Crystal record: RbGaOSe (Pmm2)

RbGaOSe was modelled from KGaOSe (Pmm2; itself a randomly generated crystal) by replacing K by Rb.

Method
We optimised the atoms and lattice with plane-wave PBEsol in Quantum ESPRESSO, keeping the symmetry. For comparison we relaxed it with the machine-learned potential MACE-MPA-0.

Computing times, on virtual CPUs of a shared server
Method | k-points | One run
PBEsol (Quantum ESPRESSO) | 12×10×6 | 82 s on 6 CPUs
MACE-MPA-0 | n/a | under 1 s on 1 CPU
One run is the wall time to compute the 4-atom cell from scratch, at fixed geometry with those k-points, plus any analysis of its bands, orbitals and charges, which differs between methods.

A machine-learned potential finds that this structure, once disturbed, distorts and gains at least 53 meV per atom. The density of states is a broadened average over interpolated bands, and can be 20% or more from the value at the Fermi level itself. The Fermi velocity is from interpolated bands, which at times puts it 10 to 20% too low.

Structure
The crystal is orthorhombic (Pmm2). Its primitive cell in fractional coordinates:
a, b, c = 3.335, 3.996, 7.001 Å; α, β, γ = 90°, 90°, 90°
O 0.5 0 0.8271
Rb 0.5 0.5 0.5707
Ga 0 0 0.9678
Se 0 0.5 0.1644

Stability
At 0 K, MACE-MPA-0 finds almost no stiffness against one strain.

Properties
Formation energy (eV/atom): PBEsol gives −1.114, MACE-MPA-0 gives −1.221
Volume per atom (Å³): PBEsol gives 23.32, MACE-MPA-0 gives 23.98
Density of states at E_F (states/eV per atom): PBEsol gives 0.22
Mean Fermi velocity (10⁵ m/s): PBEsol gives 4.0

It has no band gap in PBEsol, and the states at the Fermi level are mainly Se p.